Relaxed point defects in CaTi2Nb4N10 (Cm)

Each is one defect in a periodic cell, named by the atoms that it adds and removes. Nearby atoms may have rearranged, and its site needn't be the most stable one. Unless it was free, the lattice is the bulk crystal's, which may come from another functional.

One interstitial He atom (Ca2HeN20Nb8Ti4), relaxed in r2SCAN with the lattice free:
35
Lattice="5.1113 1.9728 0.0029 5.1112 -5.9185 0.0028 -0.1858 3.9456 -10.2825" pbc="T T T"
Ca 5.085 -0.004 -10.173
N 2.47 1.968 -10.162
Ca 5.085 3.939 -10.187
N 7.586 -0.006 -10.149
Ti 7.254 1.968 -10.002
Ti 2.139 3.94 -10.024
N 5.557 -1.98 -8.844
N 5.563 1.969 -8.837
N 3.263 -0.002 -8.437
N 3.259 3.937 -8.45
Ti 8.711 -0.014 -8.11
Ti 3.619 1.976 -8.107
Nb 6.374 -1.987 -7.041
Nb 6.39 1.976 -7.026
N 7.033 -0.008 -6.901
N 1.931 1.97 -6.896
N 4.574 -2.015 -6.392
N 4.583 2.005 -6.389
Nb 8.105 -0.021 -5.061
Nb 2.995 1.985 -5.062
N 7.491 -1.978 -5.045
N 2.4 -0.006 -5.047
He 5.199 -0.007 -5.049
N 4.593 -2.021 -3.731
N 4.602 2.011 -3.73
N 7.028 -0.008 -3.182
N 1.929 1.97 -3.191
Nb 1.264 0.005 -3.062
Nb 6.36 -1.988 -3.046
Nb 3.62 -1.983 -1.875
Nb 3.64 1.973 -1.876
N 8.394 -1.981 -1.586
N 3.291 -0.002 -1.602
N 5.556 -1.979 -1.26
N 0.456 -0.004 -1.266
